Relaxed crystal structures

CdZn3Te4 (P-43m), relaxed in HSE06+D3:
{"group": "P-43m", "cell": {"a": 6.142}, "sites": [["Cd", "1a", 0, 0, 0], ["Zn", "3c", 0, 0.5, 0.5], ["Te", "4e", 0.2593, 0.2593, 0.2593]]}

CdZn4O5 (I-4m2), relaxed in HSE06+D3:
{"group": "I-4m2", "cell": {"a": 3.262, "c": 23.325}, "sites": [["Cd", "2a", 0, 0, 0], ["Zn", "4e", 0, 0, 0.2027], ["Zn", "4e", 0, 0, 0.3918], ["O", "2c", 0, 0.5, 0.25], ["O", "4f", 0, 0.5, 0.0608], ["O", "4f", 0, 0.5, 0.6555]]}

CdZn3S4 (P-43m), relaxed in HSE06+D3:
{"group": "P-43m", "cell": {"a": 5.469}, "sites": [["Cd", "1a", 0, 0, 0], ["Zn", "3c", 0, 0.5, 0.5], ["S", "4e", 0.2619, 0.2619, 0.2619]]}

CdZn4Se5 (I-4m2), relaxed in HSE06+D3:
{"group": "I-4m2", "cell": {"a": 4.023, "c": 28.711}, "sites": [["Cd", "2a", 0, 0, 0], ["Zn", "4e", 0, 0, 0.2018], ["Zn", "4e", 0, 0, 0.3947], ["Se", "2c", 0, 0.5, 0.25], ["Se", "4f", 0, 0.5, 0.0573], ["Se", "4f", 0, 0.5, 0.6536]]}

Cd2ZnS3 (Imm2), relaxed in HSE06+D3:
{"group": "Imm2", "cell": {"a": 3.979, "b": 12.007, "c": 5.68}, "sites": [["Cd", "4d", 0, 0.3365, 0], ["Zn", "2a", 0, 0, 0.002], ["S", "2b", 0, 0.5, 0.7239], ["S", "4d", 0, 0.1585, 0.7679]]}

CdZn2Se3 (Cc), relaxed in HSE06+D3:
{"group": "Cc", "cell": {"a": 7.047, "b": 12.249, "c": 7.028, "beta": 109.16}, "sites": [["Cd", "4a", 0, 0.0867, 0], ["Zn", "4a", 0.0004, 0.417, 0.002], ["Zn", "4a", 0.0011, 0.2542, 0.503], ["Se", "4a", 0.1079, 0.4183, 0.3697], ["Se", "4a", 0.1341, 0.2609, 0.8715], ["Se", "4a", 0.1364, 0.093, 0.3919]]}

CdZn3S4 (I-42m), relaxed in HSE06+D3:
{"group": "I-42m", "cell": {"a": 5.475, "c": 10.905}, "sites": [["Cd", "2a", 0, 0, 0], ["Zn", "2b", 0, 0, 0.5], ["Zn", "4d", 0, 0.5, 0.25], ["S", "8i", 0.2641, 0.2641, 0.1311]]}

CdZn4O5 (Cmc21), relaxed in HSE06+D3:
{"group": "Cmc2_1", "cell": {"a": 16.603, "b": 5.697, "c": 5.24}, "sites": [["Cd", "4a", 0, 0.321, 0], ["Zn", "8b", 0.204, 0.3343, 0.0061], ["Zn", "8b", 0.3943, 0.3345, 0.0057], ["O", "4a", 0, 0.3023, 0.4222], ["O", "8b", 0.2004, 0.3392, 0.3833], ["O", "8b", 0.3889, 0.342, 0.3808]]}

CdZn4O5 (I-4), relaxed in HSE06+D3:
{"group": "I-4", "cell": {"a": 7.302, "c": 4.649}, "sites": [["Cd", "2a", 0, 0, 0], ["Zn", "8g", 0.1948, 0.4018, 0.0009], ["O", "2d", 0, 0.5, 0.75], ["O", "8g", 0.1101, 0.2138, 0.2737]]}

ZnO (F-43m), relaxed in HSE06+D3:
{"group": "F-43m", "cell": {"a": 4.535}, "sites": [["Zn", "4a", 0, 0, 0], ["O", "4c", 0.25, 0.25, 0.25]]}
